Relaxed point defects in Nd3S2Br5 (Pnma)

Each is one defect in a periodic cell, named by the atoms that it adds and removes. Nearby atoms may have rearranged, and its site needn't be the most stable one. Unless it was free, the lattice is the bulk crystal's, which may come from another functional.

Ru in place of one Nd atom (Br40Nd23RuS16, charge -2, atomic moments summing to 0.9 μB), loosely relaxed in r2SCAN+rVV10:
80
Lattice="-7.2172 0 6.8323 -7.2172 0 -6.8323 0 -22.4695 0" pbc="T T T"
Br -7.068 -2.669 -5.852
Br -7.071 -8.564 -5.837
Ru -6.558 -16.854 -4.938
S -8.381 -18.444 -4.669
S -8.381 -15.26 -4.668
Br -8.521 -21.977 -4.61
Br -8.512 -11.727 -4.58
Br -8.444 -5.61 -4.381
Nd -6.381 -20.047 -3.816
Nd -6.376 -13.672 -3.793
Nd -8.09 -8.982 -3.063
Nd -11.168 -5.62 -3.066
Nd -3.954 -5.621 -3.063
Nd -8.094 -2.263 -3.082
Br -10.97 -19.782 -2.441
Br -3.784 -19.816 -2.393
Br -10.948 -13.905 -2.436
Br -3.771 -13.881 -2.383
Br -5.994 -16.834 -2.252
Br -5.898 -10.795 -2.313
Br -5.906 -0.441 -2.337
S -6.019 -7.336 -2.125
S -6.019 -3.901 -2.133
S -9.62 -7.323 -1.369
S -2.404 -7.327 -1.376
S -9.623 -3.909 -1.375
S -2.407 -3.912 -1.38
Br -9.518 -10.785 -1.155
Br -2.265 -10.771 -1.154
Br -2.263 -0.462 -1.189
Br -9.521 -0.443 -1.19
Br -7.42 -19.82 -0.974
Br -7.421 -13.873 -0.955
Br -9.62 -16.852 -0.872
Br -2.313 -16.866 -0.883
Nd -11.692 -8.959 -0.413
Nd -4.465 -8.98 -0.409
Nd -7.541 -5.615 -0.436
Nd -11.69 -2.267 -0.43
Nd -4.461 -2.247 -0.429
Nd -2.634 -19.942 0.321
Nd -2.636 -13.737 0.339
Nd -10.078 -19.98 0.386
Nd -10.081 -13.712 0.398
Nd -6.936 -16.849 0.56
Br -12.055 -5.625 0.881
Br -4.83 -5.624 0.883
Br -4.825 -21.98 1.045
Br -7.061 -8.556 0.987
Br -7.054 -2.677 0.968
Br -12.137 -22.01 1.082
Br -12.136 -11.69 1.111
Br -4.831 -11.721 1.077
S -4.816 -18.559 1.296
S -12.115 -18.476 1.319
S -12.113 -15.228 1.327
S -4.809 -15.143 1.288
Br -8.523 -22.036 2.207
S -8.497 -18.567 2.166
S -8.505 -15.141 2.168
Br -8.512 -11.68 2.239
Br -10.695 -2.684 2.347
Br -3.458 -2.685 2.342
Br -10.684 -8.55 2.36
Br -3.451 -8.551 2.358
Br -8.452 -5.603 2.443
Nd -6.368 -20.127 3.013
Nd -6.362 -13.612 3.042
Nd -10.592 -16.855 3.139
Nd -3.363 -16.848 3.074
Nd -8.097 -2.274 3.731
Nd -8.091 -8.981 3.751
Br -6.074 -16.811 4.185
Br -5.84 -10.757 4.448
Br -5.849 -0.484 4.42
S -6.024 -7.327 4.707
S -6.022 -3.91 4.703
Br -7.319 -19.883 5.739
Br -7.32 -13.809 5.77
Nd -7.554 -5.617 6.398

Ru in place of one Nd atom (Br40Nd23RuS16, atomic moments summing to 2.7 μB), loosely relaxed in r2SCAN+rVV10:
80
Lattice="-7.2172 0 6.8323 -7.2172 0 -6.8323 0 -22.4695 0" pbc="T T T"
Br -7.079 -2.654 -5.858
Br -7.082 -8.574 -5.833
Ru -6.632 -16.845 -4.925
Br -8.583 -21.989 -4.624
S -8.336 -18.477 -4.641
S -8.337 -15.211 -4.632
Br -8.572 -11.699 -4.573
Br -8.442 -5.605 -4.361
Nd -6.376 -20.263 -3.779
Nd -6.366 -13.451 -3.752
Nd -8.105 -8.915 -3.061
Nd -11.176 -5.62 -3.07
Nd -3.955 -5.623 -3.072
Nd -8.113 -2.335 -3.09
Br -3.758 -19.83 -2.454
Br -10.955 -19.74 -2.429
Br -10.922 -13.943 -2.42
Br -3.752 -13.901 -2.413
Br -5.924 -0.473 -2.367
Br -5.929 -16.857 -2.298
Br -5.913 -10.769 -2.321
S -6.019 -7.328 -2.115
S -6.018 -3.91 -2.128
S -9.63 -7.315 -1.352
S -2.404 -7.326 -1.369
S -9.633 -3.917 -1.361
S -2.408 -3.916 -1.377
Br -2.287 -10.794 -1.163
Br -9.54 -0.426 -1.203
Br -2.277 -0.442 -1.213
Br -9.529 -10.8 -1.147
Br -7.394 -19.82 -1.007
Br -7.395 -13.892 -0.985
Br -2.309 -16.89 -0.867
Br -9.622 -16.86 -0.846
Nd -11.699 -8.916 -0.403
Nd -4.463 -8.924 -0.384
Nd -7.542 -5.612 -0.415
Nd -11.697 -2.304 -0.429
Nd -4.455 -2.294 -0.42
Nd -10.012 -20.073 0.349
Nd -2.649 -20.031 0.258
Nd -2.661 -13.624 0.304
Nd -10.013 -13.609 0.369
Nd -6.902 -16.847 0.593
Br -12.053 -5.628 0.876
Br -4.819 -5.631 0.87
Br -12.151 -21.991 1.046
Br -4.856 -21.98 1
Br -7.076 -8.554 0.986
Br -7.066 -2.675 0.955
Br -12.147 -11.698 1.091
Br -4.87 -11.714 1.059
S -4.784 -18.582 1.293
S -4.775 -15.118 1.286
S -12.151 -18.469 1.43
S -12.145 -15.224 1.439
S -8.472 -18.596 2.132
S -8.486 -15.11 2.134
Br -8.529 -22.029 2.179
Br -8.518 -11.693 2.236
Br -10.713 -2.671 2.349
Br -10.696 -8.562 2.37
Br -3.477 -8.545 2.384
Br -3.487 -2.691 2.354
Br -8.448 -5.597 2.459
Nd -6.339 -20.198 3.013
Nd -3.379 -16.846 3.073
Nd -6.335 -13.559 3.064
Nd -10.431 -16.86 3.185
Nd -8.093 -8.943 3.749
Nd -8.102 -2.321 3.717
Br -6.09 -16.791 4.108
Br -5.874 -0.48 4.416
Br -5.869 -10.77 4.467
S -6.029 -7.324 4.712
S -6.027 -3.916 4.706
Br -7.312 -19.862 5.739
Br -7.331 -13.83 5.791
Nd -7.557 -5.617 6.415

Ru in place of one Nd atom (Br40Nd23RuS16, charge +2, atomic moments summing to 0.8 μB), loosely relaxed in r2SCAN+rVV10:
80
Lattice="-7.2172 0 6.8323 -7.2172 0 -6.8323 0 -22.4695 0" pbc="T T T"
Ru -7.623 -16.458 -6.254
Br -7.048 -2.599 -5.872
Br -7.063 -8.649 -5.821
S -8.289 -18.288 -4.906
S -8.494 -15.119 -4.636
Br -8.611 -21.842 -4.54
Br -8.495 -11.726 -4.41
Br -8.391 -5.595 -4.372
Nd -6.419 -20.081 -3.781
Nd -6.385 -13.598 -3.538
Nd -11.128 -5.604 -3.094
Nd -3.924 -5.627 -3.068
Nd -8.064 -2.339 -3.11
Nd -8.036 -8.913 -3.038
Br -3.762 -19.775 -2.502
Br -3.675 -13.99 -2.466
Br -5.962 -16.701 -2.434
Br -10.886 -13.857 -2.445
Br -5.955 -0.38 -2.368
Br -10.946 -19.603 -2.333
Br -5.823 -10.807 -2.336
S -5.985 -7.323 -2.099
S -5.978 -3.892 -2.141
S -9.579 -7.287 -1.357
S -2.369 -7.345 -1.376
S -9.602 -3.888 -1.372
S -2.391 -3.908 -1.373
Br -9.528 -0.384 -1.186
Br -2.244 -0.409 -1.215
Br -2.313 -10.809 -1.051
Br -7.348 -19.671 -1.031
Br -9.507 -10.767 -0.999
Br -9.569 -16.594 -0.845
Br -7.103 -13.742 -0.778
Br -2.529 -16.952 -0.734
Nd -4.433 -2.243 -0.465
Nd -11.673 -8.793 -0.382
Nd -7.51 -5.579 -0.408
Nd -11.666 -2.301 -0.431
Nd -4.463 -8.85 -0.309
Nd -9.746 -13.523 0.246
Nd -2.66 -20.098 0.261
Nd -9.879 -20.204 0.354
Nd -2.81 -13.394 0.434
Nd -6.85 -16.868 0.519
S -12.684 -16.404 0.891
Br -12.025 -5.697 0.869
Br -4.778 -5.724 0.861
Br -4.871 -21.991 1.003
Br -7.1 -8.564 1.014
Br -7.007 -2.692 0.953
Br -12.183 -21.815 1.091
Br -12.183 -12.312 1.135
S -4.781 -18.6 1.339
S -4.79 -15.105 1.33
Br -4.939 -11.613 1.296
S -11.981 -18.343 1.415
S -8.411 -18.611 2.111
S -8.504 -15.154 2.11
Br -8.484 -22.065 2.201
Br -3.443 -2.683 2.312
Br -10.704 -2.633 2.341
Br -8.522 -11.759 2.379
Br -10.678 -8.679 2.389
Br -3.435 -8.579 2.46
Br -8.438 -5.571 2.458
Nd -6.299 -20.254 3.032
Nd -3.383 -16.859 3.09
Nd -10.34 -16.925 3.233
Nd -6.354 -13.643 3.17
Nd -8.066 -2.36 3.71
Nd -8.049 -8.975 3.785
Br -6.119 -16.694 4.137
Br -5.847 -0.462 4.46
S -6.005 -7.316 4.683
S -5.981 -3.919 4.714
Br -5.958 -10.886 4.76
Br -7.316 -19.728 5.709
Br -7.449 -14.161 5.985
Nd -7.54 -5.612 6.405

Ru in place of one Nd atom (Br40Nd23RuS16, charge +3), relaxed in HSE06:
80
Lattice="-7.2172 0 6.8323 -7.2172 0 -6.8323 0 -22.4695 0" pbc="T T T"
Ru -7.294 -16.357 -6.401
Br -7.024 -2.549 -5.88
Br -7.013 -8.662 -5.797
S -8.263 -18.196 -5.058
S -8.435 -15.229 -4.697
Br -8.562 -21.636 -4.505
Br -8.51 -11.813 -4.433
Br -8.41 -5.617 -4.421
Nd -6.451 -19.834 -3.728
Nd -6.421 -13.625 -3.554
Nd -11.128 -5.69 -3.122
Nd -3.933 -5.655 -3.074
Nd -8.024 -2.413 -3.136
Nd -8.038 -8.935 -3.041
Br -3.739 -19.642 -2.576
Br -5.907 -16.847 -2.435
Br -10.863 -13.955 -2.422
Br -3.716 -14.038 -2.38
Br -5.977 -0.402 -2.418
Br -10.958 -19.651 -2.335
Br -5.934 -10.864 -2.247
S -5.996 -7.354 -2.095
S -5.972 -3.936 -2.124
S -2.386 -7.377 -1.403
S -9.584 -7.339 -1.385
S -9.58 -3.969 -1.449
S -2.401 -3.934 -1.406
Br -9.572 -0.473 -1.173
Br -2.321 -0.401 -1.226
Br -7.163 -19.778 -0.95
Br -2.397 -10.864 -1.034
Br -9.572 -10.847 -1.02
Br -9.534 -16.779 -0.869
Br -7.182 -13.925 -0.818
Br -2.282 -16.811 -0.682
Nd -11.661 -2.5 -0.468
Nd -4.441 -2.285 -0.485
Nd -11.664 -8.836 -0.402
Nd -7.514 -5.632 -0.423
Nd -4.477 -8.854 -0.324
Nd -9.696 -20.344 0.251
Nd -2.704 -20.135 0.251
Nd -9.8 -13.569 0.289
Nd -6.865 -16.897 0.494
Nd -2.859 -13.468 0.503
S -12.624 -17.599 0.931
Br -4.799 -5.776 0.854
Br -12.052 -5.619 0.854
Br -7.082 -8.615 1.043
Br -6.979 -2.725 0.962
Br -4.833 -21.99 1.065
Br -12.234 -21.286 1.084
S -12.287 -15.614 1.211
Br -12.131 -12.237 1.253
Br -4.962 -11.726 1.327
S -4.789 -18.574 1.408
S -4.853 -15.179 1.452
S -8.473 -18.609 2.058
S -8.464 -15.194 2.124
Br -8.457 -22.086 2.185
Br -3.401 -2.697 2.276
Br -10.674 -2.565 2.297
Br -8.517 -11.821 2.351
Br -10.662 -8.657 2.352
Br -3.415 -8.628 2.425
Br -8.482 -5.566 2.426
Nd -6.312 -20.301 3.019
Nd -3.391 -16.864 3.143
Nd -6.353 -13.613 3.202
Nd -10.263 -16.84 3.337
Nd -8.059 -2.429 3.709
Nd -8.073 -8.997 3.793
Br -6.143 -16.669 4.537
Br -5.894 -0.522 4.525
S -6.014 -7.378 4.702
S -6 -4.01 4.678
Br -6.008 -10.925 4.756
Br -7.477 -19.857 5.586
Br -7.416 -14.011 6.079
Nd -7.56 -5.666 6.37

Ru in place of one Nd atom (Br40Nd23RuS16, charge +2, atomic moments summing to 0.9 μB), loosely relaxed in HSE06:
80
Lattice="-7.2172 0 6.8323 -7.2172 0 -6.8323 0 -22.4695 0" pbc="T T T"
Ru -7.627 -16.483 -6.279
Br -7.031 -8.642 -5.794
Br -7.013 -2.61 -5.841
S -8.295 -18.292 -4.917
S -8.499 -15.133 -4.674
Br -8.566 -21.797 -4.571
Br -8.484 -11.766 -4.426
Br -8.416 -5.599 -4.387
Nd -6.424 -20.051 -3.779
Nd -6.408 -13.613 -3.537
Nd -11.135 -5.607 -3.088
Nd -3.933 -5.626 -3.057
Nd -8.059 -2.36 -3.096
Nd -8.039 -8.894 -3.035
Br -3.771 -19.748 -2.491
Br -3.69 -13.998 -2.472
Br -5.931 -16.696 -2.419
Br -10.908 -13.87 -2.415
Br -5.987 -0.391 -2.354
Br -10.967 -19.59 -2.324
Br -5.88 -10.797 -2.314
S -5.994 -7.318 -2.074
S -5.979 -3.895 -2.11
S -9.581 -7.28 -1.379
S -2.377 -7.341 -1.39
S -9.606 -3.898 -1.397
S -2.399 -3.91 -1.396
Br -9.566 -0.392 -1.198
Br -2.289 -0.422 -1.236
Br -2.363 -10.809 -1.062
Br -7.35 -19.657 -1.047
Br -9.553 -10.764 -1.019
Br -9.535 -16.585 -0.87
Br -7.102 -13.742 -0.794
Br -2.543 -16.956 -0.722
Nd -4.433 -2.259 -0.461
Nd -11.67 -8.764 -0.39
Nd -7.516 -5.579 -0.409
Nd -11.664 -2.327 -0.444
Nd -4.464 -8.836 -0.318
Nd -9.719 -13.523 0.243
Nd -9.853 -20.186 0.34
Nd -2.669 -20.086 0.273
Nd -2.813 -13.407 0.433
Nd -6.838 -16.865 0.522
S -12.671 -16.418 0.929
Br -12.048 -5.704 0.881
Br -4.801 -5.732 0.875
Br -4.833 -21.969 1.033
Br -7.07 -8.575 1.043
Br -6.982 -2.698 0.981
Br -12.14 -21.741 1.139
Br -12.159 -12.381 1.169
S -4.788 -15.101 1.34
Br -4.908 -11.656 1.319
S -4.785 -18.597 1.357
S -11.969 -18.308 1.455
S -8.402 -18.604 2.087
S -8.495 -15.166 2.086
Br -8.453 -22.032 2.163
Br -8.477 -11.787 2.349
Br -3.419 -2.682 2.301
Br -10.677 -2.634 2.313
Br -10.643 -8.678 2.365
Br -3.412 -8.573 2.433
Br -8.47 -5.563 2.447
Nd -6.302 -20.248 3.024
Nd -3.388 -16.852 3.072
Nd -10.308 -16.931 3.247
Nd -6.348 -13.662 3.164
Nd -8.069 -2.371 3.72
Nd -8.05 -8.957 3.798
Br -6.097 -16.681 4.101
Br -5.893 -0.47 4.484
S -6.013 -7.307 4.708
S -5.991 -3.924 4.73
Br -5.995 -10.859 4.772
Br -7.372 -19.753 5.665
Br -7.446 -14.176 5.992
Nd -7.55 -5.61 6.396

Ru in place of one Nd atom (Br40Nd23RuS16, charge +1, atomic moments summing to 1.7 μB), relaxed in HSE06:
80
Lattice="-7.2172 0 6.8323 -7.2172 0 -6.8323 0 -22.4695 0" pbc="T T T"
Br -7.054 -8.591 -5.81
Br -7.054 -2.647 -5.805
Ru -6.551 -16.851 -4.67
Br -8.581 -21.936 -4.618
S -8.273 -18.433 -4.62
S -8.273 -15.272 -4.621
Br -8.585 -11.768 -4.626
Br -8.459 -5.623 -4.345
Nd -6.372 -20.31 -3.76
Nd -6.375 -13.387 -3.767
Nd -8.102 -8.857 -3.06
Nd -8.101 -2.371 -3.054
Nd -11.185 -5.616 -3.043
Nd -3.961 -5.618 -3.042
Br -3.786 -19.784 -2.434
Br -10.974 -19.697 -2.372
Br -5.907 -16.851 -2.384
Br -10.965 -13.998 -2.381
Br -3.785 -13.912 -2.447
Br -5.961 -10.755 -2.332
Br -5.959 -0.475 -2.324
S -6.017 -7.32 -2.072
S -6.017 -3.913 -2.073
S -9.63 -7.304 -1.358
S -2.406 -7.318 -1.374
S -9.63 -3.927 -1.357
S -2.406 -3.918 -1.373
Br -9.565 -10.79 -1.19
Br -2.344 -10.779 -1.219
Br -2.342 -0.457 -1.213
Br -9.57 -0.44 -1.188
Br -7.386 -19.775 -1.021
Br -7.382 -13.923 -1.026
Br -2.391 -16.84 -0.855
Br -9.571 -16.847 -0.817
Nd -11.689 -8.891 -0.407
Nd -4.453 -8.904 -0.385
Nd -7.54 -5.616 -0.386
Nd -11.691 -2.343 -0.405
Nd -4.452 -2.334 -0.383
Nd -9.948 -20.12 0.349
Nd -2.673 -20.081 0.267
Nd -9.942 -13.58 0.342
Nd -2.673 -13.629 0.257
Nd -6.898 -16.852 0.698
Br -12.077 -5.618 0.915
Br -4.831 -5.614 0.907
Br -4.845 -21.961 1.043
Br -4.845 -11.747 1.037
Br -7.043 -8.553 1.012
Br -7.043 -2.677 1.012
Br -12.111 -21.933 1.081
Br -12.106 -11.769 1.077
S -4.756 -18.587 1.318
S -4.756 -15.119 1.313
S -12.175 -18.445 1.516
S -12.179 -15.258 1.513
S -8.472 -18.611 2.127
S -8.472 -15.091 2.123
Br -8.486 -21.99 2.18
Br -8.481 -11.714 2.178
Br -10.677 -8.57 2.354
Br -3.462 -8.552 2.374
Br -10.68 -2.663 2.356
Br -3.459 -2.684 2.376
Br -8.47 -5.614 2.478
Nd -6.322 -20.196 3.041
Nd -6.319 -13.513 3.041
Nd -3.395 -16.851 3.095
Nd -10.355 -16.849 3.178
Nd -8.092 -8.9 3.756
Nd -8.093 -2.338 3.756
Br -6.121 -16.839 4.015
Br -5.901 -10.749 4.467
Br -5.905 -0.483 4.471
S -6.03 -7.314 4.753
S -6.03 -3.919 4.754
Br -7.385 -19.854 5.72
Br -7.379 -13.838 5.723
Nd -7.559 -5.619 6.432

Ru in place of one Nd atom (Br40Nd23RuS16, atomic moments summing to 2.7 μB), loosely relaxed in HSE06:
80
Lattice="-7.2172 0 6.8323 -7.2172 0 -6.8323 0 -22.4695 0" pbc="T T T"
Br -7.056 -8.565 -5.811
Br -7.053 -2.666 -5.836
Ru -6.614 -16.844 -4.942
S -8.322 -18.46 -4.661
S -8.325 -15.227 -4.65
Br -8.545 -21.952 -4.645
Br -8.535 -11.733 -4.592
Br -8.468 -5.604 -4.377
Nd -6.373 -20.24 -3.774
Nd -6.363 -13.471 -3.747
Nd -8.101 -8.902 -3.056
Nd -11.185 -5.622 -3.064
Nd -3.963 -5.624 -3.064
Nd -8.108 -2.351 -3.085
Br -3.771 -19.819 -2.431
Br -10.982 -19.729 -2.398
Br -10.95 -13.951 -2.385
Br -3.766 -13.909 -2.39
Br -5.908 -16.857 -2.308
Br -5.946 -10.763 -2.302
Br -5.956 -0.477 -2.349
S -6.02 -7.327 -2.088
S -6.017 -3.911 -2.101
S -9.635 -7.309 -1.377
S -2.414 -7.321 -1.389
S -9.64 -3.924 -1.387
S -2.42 -3.919 -1.397
Br -9.563 -10.771 -1.168
Br -2.329 -10.766 -1.188
Br -9.573 -0.457 -1.227
Br -2.318 -0.472 -1.24
Br -7.424 -19.815 -1.031
Br -7.42 -13.9 -1.009
Br -9.599 -16.863 -0.852
Br -2.367 -16.896 -0.877
Nd -11.697 -8.901 -0.41
Nd -4.463 -8.916 -0.39
Nd -7.547 -5.613 -0.422
Nd -11.696 -2.318 -0.436
Nd -4.456 -2.301 -0.424
Nd -2.66 -20.012 0.268
Nd -2.671 -13.639 0.313
Nd -9.998 -20.055 0.355
Nd -9.996 -13.626 0.377
Nd -6.889 -16.847 0.58
Br -12.077 -5.629 0.889
Br -4.84 -5.632 0.885
Br -4.821 -21.954 1.02
Br -7.051 -8.554 1.009
Br -7.041 -2.678 0.979
Br -12.109 -21.955 1.074
Br -12.105 -11.737 1.119
Br -4.836 -11.739 1.08
S -4.781 -18.573 1.314
S -4.771 -15.125 1.306
S -12.126 -18.465 1.48
S -12.119 -15.227 1.492
S -8.458 -18.582 2.108
S -8.472 -15.125 2.111
Br -8.492 -21.998 2.161
Br -8.48 -11.723 2.221
Br -10.671 -8.552 2.347
Br -10.687 -2.677 2.326
Br -3.464 -2.691 2.335
Br -3.456 -8.543 2.364
Br -8.476 -5.594 2.441
Nd -6.338 -20.176 3.008
Nd -3.385 -16.845 3.069
Nd -6.333 -13.582 3.058
Nd -10.406 -16.86 3.188
Nd -8.101 -2.335 3.726
Nd -8.093 -8.932 3.758
Br -6.057 -16.786 4.088
Br -5.908 -0.497 4.437
Br -5.899 -10.751 4.49
S -6.033 -7.32 4.737
S -6.029 -3.921 4.73
Br -7.375 -19.901 5.69
Br -7.393 -13.798 5.74
Nd -7.566 -5.617 6.403

Ru in place of one Nd atom (Br40Nd23RuS16, charge -1), relaxed in HSE06:
80
Lattice="-7.2172 0 6.8323 -7.2172 0 -6.8323 0 -22.4695 0" pbc="T T T"
Br -7.045 -8.563 -5.823
Br -7.042 -2.673 -5.835
Ru -6.593 -16.851 -4.945
Br -8.494 -21.964 -4.639
S -8.373 -18.464 -4.628
S -8.372 -15.237 -4.625
Br -8.489 -11.737 -4.611
Br -8.468 -5.612 -4.392
Nd -6.375 -20.118 -3.809
Nd -6.368 -13.593 -3.792
Nd -8.091 -8.933 -3.067
Nd -11.177 -5.62 -3.066
Nd -3.96 -5.621 -3.062
Nd -8.094 -2.31 -3.081
Br -6.026 -16.838 -2.541
Br -10.989 -19.756 -2.395
Br -3.804 -19.784 -2.352
Br -10.962 -13.927 -2.392
Br -3.791 -13.918 -2.341
Br -5.944 -10.781 -2.29
Br -5.95 -0.454 -2.312
S -6.017 -7.331 -2.098
S -6.017 -3.905 -2.104
S -9.624 -7.313 -1.393
S -2.41 -7.319 -1.398
S -9.626 -3.92 -1.398
S -2.412 -3.92 -1.402
Br -9.551 -10.763 -1.192
Br -2.315 -10.751 -1.212
Br -9.557 -0.467 -1.223
Br -2.316 -0.485 -1.242
Br -7.423 -19.765 -1.008
Br -7.422 -13.933 -0.993
Br -9.62 -16.854 -0.85
Br -2.395 -16.863 -0.852
Nd -11.688 -8.92 -0.423
Nd -4.459 -8.947 -0.41
Nd -7.545 -5.615 -0.436
Nd -11.687 -2.307 -0.436
Nd -4.456 -2.282 -0.427
Nd -2.654 -19.965 0.341
Nd -10.037 -20.008 0.387
Nd -10.037 -13.684 0.397
Nd -2.656 -13.716 0.357
Nd -6.929 -16.85 0.525
Br -12.075 -5.624 0.891
Br -4.85 -5.625 0.894
Br -7.039 -8.563 1.003
Br -7.034 -2.671 0.988
Br -12.098 -21.974 1.091
Br -4.805 -21.951 1.061
Br -4.809 -11.751 1.089
Br -12.096 -11.726 1.117
S -4.819 -18.55 1.317
S -4.811 -15.153 1.308
S -12.065 -18.486 1.441
S -12.062 -15.217 1.446
S -8.451 -18.555 2.119
S -8.459 -15.153 2.118
Br -8.486 -21.987 2.189
Br -8.476 -11.729 2.221
Br -10.666 -8.551 2.336
Br -3.442 -8.546 2.343
Br -10.674 -2.682 2.325
Br -3.445 -2.689 2.329
Br -8.477 -5.606 2.428
Nd -6.349 -20.134 3.029
Nd -3.382 -16.846 3.076
Nd -6.342 -13.606 3.056
Nd -10.46 -16.855 3.154
Nd -8.098 -2.31 3.735
Nd -8.093 -8.942 3.751
Br -6.04 -16.81 4.177
Br -5.893 -10.742 4.488
Br -5.9 -0.499 4.461
S -6.028 -7.32 4.728
S -6.026 -3.918 4.725
Br -7.39 -19.889 5.714
Br -7.393 -13.802 5.743
Nd -7.56 -5.618 6.395

Ru in place of one Nd atom (Br40Nd23RuS16, charge -2, atomic moments summing to 0.9 μB), relaxed in HSE06:
80
Lattice="-7.2172 0 6.8323 -7.2172 0 -6.8323 0 -22.4695 0" pbc="T T T"
Br -7.046 -8.555 -5.819
Br -7.043 -2.68 -5.835
Ru -6.554 -16.853 -4.959
S -8.387 -18.44 -4.689
S -8.388 -15.263 -4.687
Br -8.47 -21.954 -4.63
Br -8.462 -11.747 -4.593
Br -8.474 -5.608 -4.397
Nd -6.389 -20.006 -3.831
Nd -6.381 -13.711 -3.807
Nd -8.086 -8.96 -3.063
Nd -11.177 -5.62 -3.057
Nd -3.963 -5.622 -3.053
Nd -8.09 -2.286 -3.082
Br -10.996 -19.772 -2.404
Br -3.809 -19.818 -2.376
Br -10.973 -13.914 -2.398
Br -3.792 -13.889 -2.357
Br -5.93 -10.764 -2.275
Br -5.939 -0.473 -2.301
Br -5.961 -16.835 -2.242
S -6.022 -7.328 -2.097
S -6.021 -3.909 -2.105
S -9.622 -7.314 -1.395
S -2.409 -7.318 -1.398
S -9.625 -3.919 -1.4
S -2.412 -3.921 -1.403
Br -9.545 -10.744 -1.195
Br -2.301 -10.733 -1.201
Br -9.552 -0.485 -1.232
Br -2.3 -0.501 -1.237
Br -7.455 -19.809 -1.008
Br -7.453 -13.886 -0.986
Br -9.609 -16.853 -0.869
Br -2.369 -16.862 -0.899
Nd -4.465 -8.961 -0.411
Nd -11.688 -8.935 -0.416
Nd -7.547 -5.615 -0.439
Nd -11.686 -2.29 -0.433
Nd -4.461 -2.266 -0.433
Nd -2.647 -19.918 0.325
Nd -2.648 -13.752 0.349
Nd -10.065 -19.967 0.4
Nd -10.065 -13.725 0.414
Nd -6.922 -16.849 0.552
Br -12.081 -5.625 0.902
Br -4.856 -5.626 0.907
Br -7.039 -8.55 1.008
Br -7.034 -2.683 0.988
Br -12.091 -21.991 1.094
Br -4.791 -21.965 1.055
Br -12.089 -11.709 1.126
Br -4.796 -11.735 1.088
S -4.819 -18.555 1.318
S -4.808 -15.148 1.309
S -12.072 -18.477 1.362
S -12.069 -15.228 1.372
S -8.478 -18.557 2.143
S -8.485 -15.153 2.146
Br -8.473 -22.02 2.202
Br -8.461 -11.697 2.239
Br -10.663 -8.539 2.342
Br -3.435 -8.541 2.342
Br -10.673 -2.694 2.327
Br -3.441 -2.691 2.325
Br -8.481 -5.602 2.427
Nd -6.364 -20.109 3.016
Nd -6.356 -13.634 3.046
Nd -10.575 -16.858 3.137
Nd -3.361 -16.848 3.063
Nd -8.096 -2.296 3.734
Nd -8.09 -8.959 3.755
Br -6.04 -16.807 4.156
Br -5.876 -10.725 4.493
Br -5.885 -0.516 4.462
S -6.028 -7.319 4.734
S -6.027 -3.919 4.729
Br -7.378 -19.912 5.698
Br -7.381 -13.785 5.731
Nd -7.562 -5.618 6.394

Ru in place of one Nd atom (Br40Nd23RuS16, charge -3), loosely relaxed in HSE06:
80
Lattice="-7.2172 0 6.8323 -7.2172 0 -6.8323 0 -22.4695 0" pbc="T T T"
Br -7.034 -8.554 -5.806
Br -7.035 -2.678 -5.802
Ru -6.533 -16.839 -5.015
S -8.391 -18.382 -4.786
S -8.391 -15.301 -4.782
Br -8.426 -21.907 -4.577
Br -8.436 -11.772 -4.588
Br -8.471 -5.62 -4.387
Nd -6.383 -13.834 -3.851
Nd -6.387 -19.827 -3.813
Nd -8.073 -8.977 -3.053
Nd -11.163 -5.614 -3.027
Nd -3.954 -5.618 -3.027
Nd -8.072 -2.252 -3.049
Br -3.797 -19.854 -2.406
Br -11.005 -19.772 -2.436
Br -10.993 -13.917 -2.448
Br -3.821 -13.879 -2.4
Br -5.915 -10.741 -2.257
Br -5.913 -0.494 -2.252
S -6.013 -7.322 -2.08
S -6.013 -3.913 -2.081
Br -5.931 -16.899 -2.031
S -9.614 -7.316 -1.377
S -2.402 -7.319 -1.379
S -9.614 -3.914 -1.375
S -2.402 -3.919 -1.379
Br -9.54 -10.74 -1.21
Br -2.289 -10.729 -1.197
Br -9.548 -0.49 -1.216
Br -2.276 -0.513 -1.189
Br -7.498 -19.858 -0.979
Br -2.374 -16.856 -0.972
Br -7.486 -13.875 -1.014
Br -9.596 -16.853 -0.908
Nd -11.676 -8.958 -0.402
Nd -4.46 -8.977 -0.403
Nd -7.539 -5.615 -0.424
Nd -11.678 -2.269 -0.4
Nd -4.458 -2.258 -0.404
Nd -2.634 -19.892 0.305
Nd -2.642 -13.802 0.307
Nd -10.128 -19.916 0.399
Nd -10.116 -13.788 0.384
Nd -6.943 -16.86 0.631
Br -12.08 -5.619 0.932
Br -4.851 -5.617 0.938
Br -7.026 -8.533 1.021
Br -7.024 -2.7 1.018
Br -12.084 -21.997 1.123
Br -4.771 -21.984 1.075
Br -12.076 -11.703 1.118
Br -4.781 -11.722 1.076
S -12.125 -18.427 1.239
S -12.119 -15.263 1.229
S -4.813 -18.568 1.296
S -4.814 -15.141 1.283
Br -8.457 -22.068 2.241
S -8.539 -18.574 2.169
S -8.539 -15.131 2.157
Br -8.45 -11.646 2.245
Br -10.655 -8.533 2.356
Br -3.422 -8.544 2.352
Br -8.476 -5.613 2.443
Br -10.659 -2.7 2.357
Br -3.418 -2.69 2.351
Nd -6.384 -20.085 2.989
Nd -3.349 -16.846 3.024
Nd -6.381 -13.64 2.995
Nd -10.71 -16.846 3.089
Nd -8.078 -8.965 3.765
Nd -8.08 -2.275 3.763
Br -6.072 -16.828 4.057
Br -5.857 -10.709 4.496
Br -5.86 -0.526 4.491
S -6.013 -7.315 4.757
S -6.013 -3.917 4.76
Br -7.374 -19.922 5.666
Br -7.382 -13.771 5.672
Nd -7.555 -5.618 6.41
